Relaxed structures from a DFT study of the Σ19 (32-50)[0001] symmetric tilt grain boundary in hcp Ru

They can include metastable forms and reference structures, such as a clean host or a free molecule. Learned potentials proposed many of the starting structures, and made any amorphous part.

One form of the boundary (Ru98), relaxed in r2SCAN:
98
Lattice="4.2623 0 0 0 11.7869 0 0 0 26.7506" pbc="T T T"
Ru 1.066 0.662 0.329
Ru 3.197 2.214 0.754
Ru 1.066 5.349 1.035
Ru 3.197 6.918 1.133
Ru 1.066 10.005 1.395
Ru 3.197 11.539 1.622
Ru 1.066 2.839 2.161
Ru 3.197 4.386 2.29
Ru 1.066 7.554 2.534
Ru 3.197 9.098 2.665
Ru 1.066 0.375 3.128
Ru 3.197 1.915 3.398
Ru 1.066 5.015 3.69
Ru 3.197 6.585 3.792
Ru 1.066 9.717 4.096
Ru 3.197 11.266 4.439
Ru 1.066 2.536 4.838
Ru 3.197 4.076 4.962
Ru 1.066 7.225 5.186
Ru 3.197 8.766 5.293
Ru 1.066 0.117 5.916
Ru 3.197 1.638 6.131
Ru 1.066 4.718 6.376
Ru 3.197 6.284 6.452
Ru 1.066 9.386 6.661
Ru 3.197 10.961 7.152
Ru 1.066 2.251 7.622
Ru 3.197 3.802 7.704
Ru 1.066 6.937 7.822
Ru 3.197 8.466 7.868
Ru 1.066 11.7 8.85
Ru 3.197 1.336 8.997
Ru 1.066 4.496 9.09
Ru 3.197 6.056 9.102
Ru 1.066 9.349 9.175
Ru 3.197 3.707 10.445
Ru 1.066 6.831 10.41
Ru 3.197 8.37 10.385
Ru 1.066 2.092 10.47
Ru 3.197 10.905 10.836
Ru 1.066 9.291 11.603
Ru 1.066 4.589 11.797
Ru 3.197 6.157 11.754
Ru 3.197 1.512 12.025
Ru 1.066 0.011 12.226
Ru 1.066 7.074 13.023
Ru 3.197 8.605 12.951
Ru 3.197 3.944 13.215
Ru 1.066 2.411 13.328
Ru 3.197 11.125 13.704
Ru 1.066 9.573 14.129
Ru 3.197 6.438 14.41
Ru 1.066 4.869 14.509
Ru 3.197 1.782 14.77
Ru 1.066 0.248 14.997
Ru 3.197 8.948 15.536
Ru 1.066 7.4 15.666
Ru 3.197 4.233 15.909
Ru 1.066 2.688 16.04
Ru 3.197 11.412 16.503
Ru 1.066 9.872 16.774
Ru 3.197 6.772 17.066
Ru 1.066 5.202 17.167
Ru 3.197 2.07 17.471
Ru 1.066 0.521 17.815
Ru 3.197 9.251 18.213
Ru 1.066 7.71 18.337
Ru 3.197 4.562 18.562
Ru 1.066 3.021 18.668
Ru 3.197 11.67 19.292
Ru 1.066 10.149 19.506
Ru 1.066 5.503 19.827
Ru 3.197 7.069 19.752
Ru 3.197 2.401 20.036
Ru 1.066 0.825 20.528
Ru 3.197 9.536 20.998
Ru 1.066 7.985 21.079
Ru 1.066 3.321 21.243
Ru 3.197 4.85 21.197
Ru 3.197 0.087 22.225
Ru 1.066 10.451 22.373
Ru 1.066 5.731 22.477
Ru 3.197 7.291 22.465
Ru 3.197 2.438 22.551
Ru 1.066 3.417 23.76
Ru 3.197 4.956 23.786
Ru 1.066 8.08 23.821
Ru 3.197 9.695 23.845
Ru 1.066 0.881 24.211
Ru 3.197 2.496 24.978
Ru 1.066 5.63 25.129
Ru 3.197 7.198 25.172
Ru 1.066 10.275 25.4
Ru 3.197 11.775 25.602
Ru 1.066 3.182 26.326
Ru 3.197 4.713 26.398
Ru 1.066 7.843 26.591
Ru 3.197 9.376 26.703

One form of the boundary (Ru176), relaxed in r2SCAN:
176
Lattice="8.5247 0 0 4.2623 11.7869 0 0 0 24.0936" pbc="T T T"
Ru 7.46 8.97 0.034
Ru 11.72 8.965 0.033
Ru 1.064 0.319 0.287
Ru 5.33 0.317 0.281
Ru 3.197 1.882 0.386
Ru 7.459 1.882 0.383
Ru 5.324 4.973 0.776
Ru 9.595 4.978 0.779
Ru 3.194 6.525 1.148
Ru 7.461 6.531 1.128
Ru 5.326 9.597 1.457
Ru 9.593 9.596 1.452
Ru 11.722 11.148 1.548
Ru 7.458 11.165 1.568
Ru 1.088 2.518 1.787
Ru 5.307 2.513 1.788
Ru 7.458 4.036 1.922
Ru 3.199 4.037 2.033
Ru 5.33 7.169 2.598
Ru 9.587 7.172 2.587
Ru 7.46 8.697 2.749
Ru 3.195 8.651 2.777
Ru 5.321 11.767 2.949
Ru 9.597 11.765 2.946
Ru 3.197 1.542 3.007
Ru 7.46 1.549 2.985
Ru 5.371 4.732 3.423
Ru 9.548 4.729 3.416
Ru 3.193 6.229 3.873
Ru 7.462 6.284 3.903
Ru 5.337 9.272 4.243
Ru 9.581 9.272 4.243
Ru 1.042 2.205 4.34
Ru 5.352 2.204 4.34
Ru 7.459 10.898 4.272
Ru 11.721 10.857 4.262
Ru 7.461 3.763 4.502
Ru 7.459 1.327 5.607
Ru 3.197 1.462 5.607
Ru 2.036 4.215 5.607
Ru 4.353 4.21 5.607
Ru 5.289 6.827 5.607
Ru 9.627 6.827 5.607
Ru 3.195 8.43 5.607
Ru 7.459 8.399 5.607
Ru 5.337 11.616 5.607
Ru 9.581 11.616 5.607
Ru 7.461 3.763 6.712
Ru 1.042 2.205 6.874
Ru 5.352 2.204 6.875
Ru 7.459 10.898 6.942
Ru 5.337 9.272 6.971
Ru 9.581 9.272 6.971
Ru 11.721 10.857 6.953
Ru 3.193 6.229 7.342
Ru 7.462 6.284 7.311
Ru 5.371 4.732 7.792
Ru 9.548 4.729 7.799
Ru 3.197 1.542 8.207
Ru 7.46 1.549 8.229
Ru 5.321 11.767 8.265
Ru 9.597 11.765 8.269
Ru 3.195 8.651 8.438
Ru 7.46 8.697 8.466
Ru 5.33 7.169 8.616
Ru 9.587 7.172 8.628
Ru 3.199 4.037 9.182
Ru 7.458 4.036 9.292
Ru 1.088 2.518 9.427
Ru 5.307 2.513 9.427
Ru 7.458 11.165 9.646
Ru 11.722 11.148 9.666
Ru 5.326 9.597 9.757
Ru 9.593 9.596 9.763
Ru 3.194 6.525 10.066
Ru 7.461 6.531 10.086
Ru 5.324 4.973 10.438
Ru 9.595 4.978 10.436
Ru 3.197 1.882 10.829
Ru 7.459 1.882 10.832
Ru 1.064 0.319 10.927
Ru 5.33 0.317 10.934
Ru 7.46 8.97 11.181
Ru 11.72 8.965 11.182
Ru 5.325 7.432 11.353
Ru 9.591 7.428 11.401
Ru 3.196 4.359 11.86
Ru 7.462 4.355 11.909
Ru 1.067 2.821 12.08
Ru 5.327 2.816 12.081
Ru 7.457 11.47 12.327
Ru 11.723 11.468 12.334
Ru 5.328 9.905 12.429
Ru 9.59 9.905 12.432
Ru 3.192 6.809 12.826
Ru 7.463 6.814 12.823
Ru 5.326 5.256 13.175
Ru 9.593 5.262 13.195
Ru 3.194 2.191 13.499
Ru 7.461 2.19 13.504
Ru 1.065 0.639 13.595
Ru 5.329 0.622 13.615
Ru 7.48 9.274 13.835
Ru 11.699 9.269 13.834
Ru 5.329 7.751 13.969
Ru 9.588 7.75 14.08
Ru 3.2 4.615 14.633
Ru 7.457 4.618 14.645
Ru 5.327 3.089 14.795
Ru 9.592 3.136 14.824
Ru 3.19 0.022 14.993
Ru 7.466 0.02 14.996
Ru 5.327 10.238 15.032
Ru 9.59 10.245 15.054
Ru 3.239 7.058 15.463
Ru 7.416 7.055 15.47
Ru 9.594 5.558 15.92
Ru 5.325 5.503 15.95
Ru 1.066 0.93 16.309
Ru 5.328 0.889 16.319
Ru 3.206 2.515 16.29
Ru 7.45 2.515 16.29
Ru 7.435 9.583 16.387
Ru 11.745 9.582 16.387
Ru 5.326 8.024 16.549
Ru 3.206 0.171 17.654
Ru 7.45 0.171 17.654
Ru 5.328 3.388 17.654
Ru 9.592 3.357 17.654
Ru 3.16 4.96 17.654
Ru 7.498 4.96 17.654
Ru 8.434 7.577 17.654
Ru 10.751 7.572 17.654
Ru 9.59 10.325 17.654
Ru 5.328 10.46 17.654
Ru 5.326 8.024 18.759
Ru 7.435 9.583 18.921
Ru 11.745 9.582 18.921
Ru 1.066 0.93 19
Ru 5.328 0.889 18.989
Ru 3.206 2.515 19.018
Ru 7.45 2.515 19.018
Ru 5.325 5.503 19.358
Ru 9.594 5.558 19.388
Ru 3.239 7.058 19.845
Ru 7.416 7.055 19.838
Ru 3.19 0.022 20.316
Ru 7.466 0.02 20.312
Ru 5.327 10.238 20.276
Ru 9.59 10.245 20.254
Ru 5.327 3.089 20.513
Ru 9.592 3.136 20.485
Ru 3.2 4.615 20.675
Ru 7.457 4.618 20.663
Ru 9.588 7.75 21.228
Ru 5.329 7.751 21.339
Ru 7.48 9.274 21.473
Ru 11.699 9.269 21.474
Ru 1.065 0.639 21.713
Ru 5.329 0.622 21.693
Ru 3.194 2.191 21.81
Ru 7.461 2.19 21.804
Ru 5.326 5.256 22.133
Ru 9.593 5.262 22.113
Ru 3.192 6.809 22.482
Ru 7.463 6.814 22.485
Ru 5.328 9.905 22.879
Ru 9.59 9.905 22.876
Ru 7.457 11.47 22.981
Ru 11.723 11.468 22.974
Ru 1.067 2.821 23.228
Ru 5.327 2.816 23.228
Ru 3.196 4.359 23.448
Ru 7.462 4.355 23.4
Ru 9.591 7.428 23.907
Ru 5.325 7.432 23.955

One form of the boundary (Ru182), relaxed in r2SCAN:
182
Lattice="8.5247 0 0 4.2623 11.7869 0 0 0 24.9269" pbc="T T T"
Ru 1.065 0.443 0.202
Ru 5.328 0.446 0.211
Ru 3.198 1.986 0.324
Ru 7.457 1.992 0.329
Ru 5.332 5.09 0.662
Ru 9.585 5.092 0.689
Ru 3.195 6.663 1.005
Ru 7.459 6.661 1.027
Ru 5.327 9.755 1.372
Ru 9.591 9.759 1.373
Ru 7.458 11.303 1.49
Ru 11.722 11.307 1.495
Ru 1.066 2.612 1.756
Ru 5.328 2.614 1.76
Ru 3.198 4.163 1.904
Ru 7.458 4.155 1.903
Ru 5.328 7.302 2.438
Ru 9.589 7.302 2.437
Ru 7.46 8.844 2.681
Ru 11.72 8.844 2.67
Ru 1.064 0.129 2.934
Ru 5.329 0.13 2.932
Ru 3.195 1.68 3.034
Ru 7.46 1.693 3.043
Ru 5.36 4.797 3.295
Ru 9.556 4.795 3.302
Ru 3.197 6.294 3.577
Ru 7.459 6.35 3.684
Ru 5.324 9.484 4.1
Ru 9.593 9.485 4.102
Ru 7.459 10.981 4.267
Ru 11.721 11.005 4.27
Ru 1.064 2.302 4.432
Ru 5.328 2.301 4.43
Ru 3.196 3.827 4.465
Ru 7.457 3.849 4.52
Ru 5.156 7.056 5.081
Ru 9.76 7.054 5.079
Ru 7.459 8.529 5.379
Ru 3.196 8.608 5.455
Ru 3.197 1.396 5.736
Ru 7.459 1.446 5.748
Ru 5.325 11.616 5.722
Ru 9.592 11.618 5.722
Ru 5.268 4.6 5.824
Ru 9.649 4.598 5.825
Ru 3.197 3.663 7.039
Ru 1.058 2.174 7.075
Ru 5.335 2.175 7.075
Ru 7.458 3.831 7.082
Ru 6.328 6.513 7.089
Ru 8.591 6.512 7.089
Ru 5.382 9.133 7.083
Ru 9.536 9.134 7.083
Ru 7.458 10.78 7.08
Ru 11.721 10.768 7.075
Ru 3.199 6.196 7.583
Ru 5.245 4.56 8.316
Ru 9.673 4.56 8.315
Ru 3.197 1.433 8.415
Ru 7.459 1.471 8.413
Ru 5.323 11.642 8.441
Ru 9.595 11.644 8.441
Ru 3.196 8.682 8.73
Ru 7.459 8.564 8.787
Ru 5.186 7.128 9.107
Ru 9.732 7.127 9.108
Ru 7.459 3.871 9.641
Ru 1.067 2.323 9.726
Ru 5.327 2.323 9.728
Ru 3.197 3.857 9.672
Ru 7.459 11.015 9.907
Ru 11.721 11.066 9.926
Ru 5.324 9.524 10.071
Ru 9.594 9.525 10.068
Ru 3.196 6.36 10.513
Ru 7.46 6.382 10.475
Ru 5.353 4.835 10.84
Ru 9.566 4.833 10.833
Ru 3.196 1.715 11.127
Ru 7.459 1.727 11.121
Ru 1.07 0.171 11.244
Ru 5.324 0.173 11.244
Ru 7.461 8.872 11.485
Ru 11.72 8.882 11.5
Ru 5.324 7.324 11.723
Ru 9.594 7.325 11.722
Ru 3.2 4.205 12.236
Ru 7.458 4.2 12.247
Ru 1.066 2.653 12.401
Ru 5.328 2.652 12.397
Ru 7.459 11.341 12.675
Ru 11.722 11.344 12.666
Ru 5.33 9.795 12.793
Ru 9.589 9.801 12.787
Ru 7.455 6.697 13.125
Ru 3.202 6.695 13.152
Ru 5.328 5.126 13.49
Ru 9.592 5.124 13.468
Ru 3.196 2.028 13.837
Ru 7.46 2.032 13.835
Ru 1.065 0.48 13.958
Ru 5.329 0.484 13.954
Ru 7.459 9.173 14.224
Ru 11.721 9.175 14.219
Ru 5.329 7.632 14.366
Ru 9.589 7.624 14.368
Ru 3.198 4.485 14.901
Ru 7.459 4.485 14.902
Ru 1.067 2.943 15.134
Ru 5.327 2.943 15.144
Ru 7.458 11.657 15.396
Ru 11.723 11.658 15.398
Ru 5.327 10.094 15.507
Ru 9.592 10.107 15.498
Ru 3.231 6.992 15.765
Ru 7.427 6.99 15.758
Ru 9.59 5.493 16.041
Ru 5.328 5.437 16.147
Ru 3.194 2.302 16.566
Ru 7.463 2.303 16.563
Ru 1.066 0.781 16.733
Ru 5.328 0.806 16.73
Ru 9.591 7.96 16.929
Ru 7.459 9.486 16.893
Ru 11.723 9.485 16.895
Ru 5.33 7.938 16.984
Ru 3.027 4.733 17.543
Ru 7.631 4.731 17.545
Ru 5.328 3.258 17.843
Ru 9.591 3.179 17.919
Ru 3.195 0.169 18.186
Ru 7.462 0.17 18.185
Ru 5.328 10.341 18.212
Ru 9.59 10.39 18.199
Ru 3.138 7.189 18.288
Ru 7.519 7.187 18.288
Ru 1.066 1.019 19.538
Ru 5.329 1.007 19.543
Ru 3.251 2.653 19.546
Ru 7.405 2.654 19.547
Ru 5.329 7.956 19.546
Ru 9.59 8.124 19.502
Ru 7.452 9.612 19.538
Ru 11.729 9.613 19.538
Ru 4.196 5.275 19.553
Ru 6.459 5.274 19.552
Ru 9.588 5.591 20.047
Ru 3.114 7.227 20.778
Ru 7.542 7.227 20.779
Ru 3.192 0.143 20.904
Ru 7.464 0.144 20.904
Ru 5.328 10.316 20.876
Ru 9.59 10.354 20.878
Ru 9.591 3.105 21.193
Ru 5.328 3.222 21.25
Ru 3.055 4.66 21.571
Ru 7.601 4.659 21.57
Ru 5.328 7.916 22.104
Ru 9.59 7.93 22.135
Ru 7.46 9.464 22.191
Ru 11.72 9.464 22.19
Ru 1.066 0.721 22.389
Ru 5.328 0.771 22.37
Ru 3.193 2.262 22.531
Ru 7.463 2.263 22.534
Ru 5.327 5.405 22.938
Ru 9.591 5.427 22.976
Ru 3.221 6.954 23.296
Ru 7.434 6.952 23.304
Ru 5.328 10.06 23.585
Ru 9.591 10.072 23.59
Ru 7.463 11.614 23.708
Ru 11.717 11.615 23.707
Ru 5.326 2.915 23.948
Ru 1.067 2.905 23.963
Ru 3.193 4.462 24.186
Ru 7.463 4.462 24.186
Ru 5.329 7.587 24.711
Ru 9.587 7.582 24.7
Ru 7.459 9.135 24.86
Ru 11.721 9.134 24.864

One form of the boundary (Ru88), relaxed in r2SCAN:
88
Lattice="4.2623 0 0 0 11.7869 0 0 0 24.1041" pbc="T T T"
Ru 1.066 0.315 0.157
Ru 3.197 1.878 0.248
Ru 1.066 4.98 0.668
Ru 3.197 6.525 1.011
Ru 1.066 9.586 1.327
Ru 3.197 11.138 1.428
Ru 1.066 2.507 1.654
Ru 3.197 4.035 1.806
Ru 1.066 7.167 2.494
Ru 3.197 8.682 2.62
Ru 1.066 11.785 2.824
Ru 3.197 1.558 2.868
Ru 1.066 4.718 3.319
Ru 3.197 6.272 3.816
Ru 1.066 9.269 4.105
Ru 3.197 10.856 4.132
Ru 1.066 2.197 4.228
Ru 3.197 3.751 4.378
Ru 3.197 1.306 5.48
Ru 1.066 6.832 5.48
Ru 3.197 8.418 5.48
Ru 1.066 11.575 5.48
Ru 3.197 3.751 6.583
Ru 1.066 2.197 6.732
Ru 3.197 10.856 6.829
Ru 1.066 9.269 6.856
Ru 3.197 6.272 7.144
Ru 1.066 4.718 7.642
Ru 3.197 1.558 8.092
Ru 1.066 11.785 8.136
Ru 3.197 8.682 8.34
Ru 1.066 7.167 8.466
Ru 3.197 4.035 9.154
Ru 1.066 2.507 9.306
Ru 3.197 11.138 9.532
Ru 1.066 9.586 9.633
Ru 3.197 6.525 9.949
Ru 1.066 4.98 10.292
Ru 3.197 1.878 10.712
Ru 1.066 0.315 10.803
Ru 3.197 8.968 11.056
Ru 1.066 7.422 11.237
Ru 3.197 4.365 11.775
Ru 1.066 2.819 11.957
Ru 3.197 11.472 12.209
Ru 1.066 9.909 12.3
Ru 3.197 6.807 12.72
Ru 1.066 5.262 13.063
Ru 3.197 2.201 13.379
Ru 1.066 0.649 13.48
Ru 3.197 9.28 13.706
Ru 1.066 7.751 13.858
Ru 3.197 4.62 14.546
Ru 1.066 3.105 14.672
Ru 3.197 0.002 14.876
Ru 1.066 10.228 14.92
Ru 3.197 7.069 15.371
Ru 1.066 5.515 15.868
Ru 1.066 0.931 16.184
Ru 3.197 2.517 16.157
Ru 3.197 9.59 16.28
Ru 1.066 8.036 16.43
Ru 3.197 0.212 17.532
Ru 1.066 3.369 17.532
Ru 3.197 4.955 17.532
Ru 1.066 10.481 17.532
Ru 1.066 8.036 18.635
Ru 3.197 9.59 18.784
Ru 1.066 0.931 18.881
Ru 3.197 2.517 18.908
Ru 1.066 5.515 19.196
Ru 3.197 7.069 19.694
Ru 1.066 10.228 20.144
Ru 3.197 0.002 20.188
Ru 1.066 3.105 20.392
Ru 3.197 4.62 20.518
Ru 1.066 7.751 21.206
Ru 3.197 9.28 21.358
Ru 1.066 0.649 21.584
Ru 3.197 2.201 21.685
Ru 1.066 5.262 22.001
Ru 3.197 6.807 22.344
Ru 1.066 9.909 22.765
Ru 3.197 11.472 22.855
Ru 1.066 2.819 23.108
Ru 3.197 4.365 23.289
Ru 1.066 7.422 23.828
Ru 3.197 8.968 24.009

One form of the boundary (Ru88), relaxed in r2SCAN:
88
Lattice="4.2623 0 0 0 11.7869 0 0 0 24.1315" pbc="T T T"
Ru 0.705 11.63 0.136
Ru 2.827 1.388 0.35
Ru 0.695 4.505 0.803
Ru 2.836 6.05 1.017
Ru 0.707 9.152 1.281
Ru 2.834 10.701 1.414
Ru 0.687 2.009 1.818
Ru 2.818 3.568 1.998
Ru 0.711 6.686 2.438
Ru 2.841 8.229 2.565
Ru 0.706 11.311 2.878
Ru 2.821 1.048 3.006
Ru 0.699 4.22 3.453
Ru 2.85 5.747 3.727
Ru 0.711 8.878 3.966
Ru 2.845 10.406 4.161
Ru 0.682 1.672 4.399
Ru 2.795 3.187 4.537
Ru 0.707 6.379 5.248
Ru 2.877 7.976 5.24
Ru 0.691 11.088 5.572
Ru 2.811 0.864 5.736
Ru 3.59 4.44 6.374
Ru 1.352 2.749 6.644
Ru 0.779 8.643 6.575
Ru 2.804 10.333 6.845
Ru 3.583 6.757 7.482
Ru 1.44 5.195 7.646
Ru 1.424 0.486 7.971
Ru 3.516 2.083 7.978
Ru 3.598 9.081 8.681
Ru 1.449 7.566 8.819
Ru 3.549 4.513 9.057
Ru 1.42 2.984 9.252
Ru 3.543 11.641 9.491
Ru 1.432 10.114 9.765
Ru 3.572 6.942 10.212
Ru 1.425 5.418 10.34
Ru 3.552 2.335 10.653
Ru 1.42 0.793 10.78
Ru 3.575 9.461 11.22
Ru 1.444 7.903 11.4
Ru 3.56 4.807 11.804
Ru 1.424 3.258 11.937
Ru 3.557 0.157 12.201
Ru 1.436 10.399 12.416
Ru 3.567 7.282 12.868
Ru 1.426 5.737 13.082
Ru 3.556 2.635 13.347
Ru 1.429 1.086 13.48
Ru 3.575 9.778 13.884
Ru 1.444 8.219 14.064
Ru 3.551 5.101 14.504
Ru 1.421 3.558 14.631
Ru 3.556 0.476 14.943
Ru 1.441 10.738 15.072
Ru 3.563 7.566 15.519
Ru 1.412 6.04 15.793
Ru 3.551 2.909 16.032
Ru 1.418 1.38 16.227
Ru 3.58 10.115 16.465
Ru 1.467 8.6 16.603
Ru 1.385 3.811 17.306
Ru 3.556 5.408 17.313
Ru 3.571 0.699 17.637
Ru 1.452 10.923 17.802
Ru 0.673 7.347 18.439
Ru 3.483 3.144 18.64
Ru 2.91 9.037 18.709
Ru 1.459 1.453 18.91
Ru 0.68 5.03 19.547
Ru 2.822 6.592 19.712
Ru 0.746 9.704 20.044
Ru 2.838 11.301 20.036
Ru 0.664 2.706 20.747
Ru 2.813 4.221 20.884
Ru 0.714 7.274 21.123
Ru 2.842 8.803 21.318
Ru 0.719 0.146 21.556
Ru 2.83 1.673 21.83
Ru 0.69 4.845 22.278
Ru 2.837 6.369 22.406
Ru 0.71 9.452 22.719
Ru 2.843 10.994 22.845
Ru 0.687 2.326 23.286
Ru 2.818 3.884 23.466
Ru 0.703 6.98 23.87
Ru 2.838 8.528 24.003

The cleaved cell (Ru98, net moment 3.7 μB), relaxed in r2SCAN:
98
Lattice="4.2623 0 0 0 11.7869 0 0 0 39.7506" pbc="T T F"
Ru 3.197 2.794 6.754
Ru 1.066 1.212 6.952
Ru 1.066 8.594 7.526
Ru 3.197 5.219 7.761
Ru 1.066 3.734 7.89
Ru 3.197 0.584 8.274
Ru 1.066 10.775 8.368
Ru 3.197 7.77 8.784
Ru 1.066 6.239 8.944
Ru 3.197 3.083 9.284
Ru 1.066 1.576 9.495
Ru 3.197 10.219 9.84
Ru 1.066 8.676 10.072
Ru 3.197 5.609 10.354
Ru 1.066 4.05 10.555
Ru 3.197 0.937 10.927
Ru 1.066 11.192 11.101
Ru 3.197 8.053 11.476
Ru 1.066 6.515 11.624
Ru 3.197 3.42 12.012
Ru 1.066 1.871 12.183
Ru 3.197 10.547 12.509
Ru 1.066 9.001 12.729
Ru 3.197 5.892 13.067
Ru 1.066 4.348 13.249
Ru 3.197 1.25 13.602
Ru 1.066 11.474 13.77
Ru 3.197 8.384 14.148
Ru 1.066 6.831 14.318
Ru 3.197 3.728 14.681
Ru 1.066 2.176 14.868
Ru 3.197 10.862 15.216
Ru 1.066 9.311 15.404
Ru 3.197 6.209 15.756
Ru 1.066 4.656 15.936
Ru 3.197 1.55 16.297
Ru 1.066 0.004 16.472
Ru 3.197 8.688 16.837
Ru 1.066 7.138 17.013
Ru 3.197 4.034 17.364
Ru 1.066 2.485 17.541
Ru 3.197 11.171 17.902
Ru 1.066 9.621 18.084
Ru 3.197 6.515 18.437
Ru 1.066 4.964 18.62
Ru 3.197 1.868 18.976
Ru 1.066 0.313 19.158
Ru 3.197 8.999 19.512
Ru 1.066 7.444 19.69
Ru 3.197 4.349 20.06
Ru 1.066 2.794 20.239
Ru 3.197 11.48 20.592
Ru 1.066 9.925 20.775
Ru 3.197 6.829 21.131
Ru 1.066 5.278 21.314
Ru 3.197 2.172 21.667
Ru 1.066 0.622 21.849
Ru 3.197 9.308 22.209
Ru 1.066 7.759 22.387
Ru 3.197 4.655 22.738
Ru 1.066 3.105 22.914
Ru 3.197 0.002 23.278
Ru 1.066 10.243 23.454
Ru 3.197 7.137 23.814
Ru 1.066 5.584 23.995
Ru 3.197 2.482 24.347
Ru 1.066 0.931 24.534
Ru 3.197 9.617 24.883
Ru 1.066 8.065 25.069
Ru 3.197 4.962 25.433
Ru 1.066 3.409 25.603
Ru 3.197 0.319 25.98
Ru 1.066 10.543 26.148
Ru 3.197 7.445 26.501
Ru 1.066 5.901 26.684
Ru 3.197 2.792 27.022
Ru 1.066 1.246 27.241
Ru 3.197 9.922 27.567
Ru 1.066 8.372 27.739
Ru 3.197 5.278 28.127
Ru 1.066 3.74 28.275
Ru 3.197 0.601 28.65
Ru 1.066 10.856 28.823
Ru 3.197 7.743 29.196
Ru 1.066 6.184 29.396
Ru 3.197 3.117 29.679
Ru 1.066 1.574 29.911
Ru 3.197 10.217 30.256
Ru 1.066 8.71 30.467
Ru 3.197 5.554 30.807
Ru 1.066 4.023 30.967
Ru 3.197 1.018 31.383
Ru 1.066 11.209 31.476
Ru 3.197 8.059 31.861
Ru 1.066 6.574 31.99
Ru 3.197 3.199 32.225
Ru 3.197 10.581 32.799
Ru 1.066 8.999 32.997

The cleaved cell (Ru98, net moment 0.6 μB), relaxed in r2SCAN:
98
Lattice="4.2623 0 0 0 11.7869 0 0 0 39.7506" pbc="T T F"
Ru 3.197 3.304 6.924
Ru 1.066 6.584 7.175
Ru 3.197 8.122 7.331
Ru 1.066 11.268 7.722
Ru 3.197 1.144 7.856
Ru 1.066 4.089 8.183
Ru 3.197 5.638 8.351
Ru 1.066 8.778 8.682
Ru 3.197 10.279 8.88
Ru 1.066 1.633 9.227
Ru 3.197 3.169 9.451
Ru 1.066 6.256 9.742
Ru 3.197 7.809 9.916
Ru 1.066 10.921 10.299
Ru 3.197 0.669 10.49
Ru 1.066 3.802 10.873
Ru 3.197 5.348 11.036
Ru 1.066 8.444 11.379
Ru 3.197 9.995 11.554
Ru 1.066 1.313 11.913
Ru 3.197 2.862 12.124
Ru 1.066 5.968 12.464
Ru 3.197 7.515 12.637
Ru 1.066 10.609 12.991
Ru 3.197 0.384 13.166
Ru 1.066 3.478 13.54
Ru 3.197 5.033 13.709
Ru 1.066 8.134 14.063
Ru 3.197 9.682 14.245
Ru 1.066 0.996 14.607
Ru 3.197 2.547 14.792
Ru 1.066 5.652 15.146
Ru 3.197 7.206 15.323
Ru 1.066 10.303 15.679
Ru 3.197 0.067 15.863
Ru 1.066 3.17 16.227
Ru 3.197 4.721 16.405
Ru 1.066 7.823 16.759
Ru 3.197 9.373 16.936
Ru 1.066 0.689 17.294
Ru 3.197 2.237 17.472
Ru 1.066 5.341 17.827
Ru 3.197 6.89 18.006
Ru 1.066 9.994 18.363
Ru 3.197 11.545 18.546
Ru 1.066 2.857 18.901
Ru 3.197 4.412 19.082
Ru 1.066 7.509 19.44
Ru 3.197 9.064 19.617
Ru 1.066 0.375 19.983
Ru 3.197 1.93 20.165
Ru 1.066 5.028 20.523
Ru 3.197 6.582 20.702
Ru 1.066 9.68 21.054
Ru 3.197 11.233 21.239
Ru 1.066 2.547 21.597
Ru 3.197 4.097 21.776
Ru 1.066 7.2 22.132
Ru 3.197 8.749 22.306
Ru 1.066 0.065 22.67
Ru 3.197 1.612 22.843
Ru 1.066 4.717 23.205
Ru 3.197 6.267 23.379
Ru 1.066 9.377 23.731
Ru 3.197 10.923 23.925
Ru 1.066 2.235 24.272
Ru 3.197 3.786 24.46
Ru 1.066 6.886 24.813
Ru 3.197 8.446 24.98
Ru 1.066 11.535 25.373
Ru 3.197 1.309 25.539
Ru 1.066 4.405 25.896
Ru 3.197 5.948 26.075
Ru 1.066 9.06 26.414
Ru 3.197 10.608 26.636
Ru 1.066 1.93 26.959
Ru 3.197 3.48 27.146
Ru 1.066 6.573 27.497
Ru 3.197 8.113 27.64
Ru 1.066 11.241 28.05
Ru 3.197 0.998 28.216
Ru 1.066 4.097 28.593
Ru 3.197 5.666 28.771
Ru 1.066 8.741 29.051
Ru 3.197 10.283 29.307
Ru 1.066 1.611 29.638
Ru 3.197 3.123 29.863
Ru 1.066 6.3 30.216
Ru 3.197 7.88 30.335
Ru 1.066 10.823 30.827
Ru 3.197 0.638 30.876
Ru 1.066 3.794 31.259
Ru 3.197 5.312 31.46
Ru 1.066 8.599 31.672
Ru 1.066 1.303 32.195
Ru 3.197 2.857 32.437
Ru 1.066 5.984 32.776
Ru 3.197 7.496 32.827
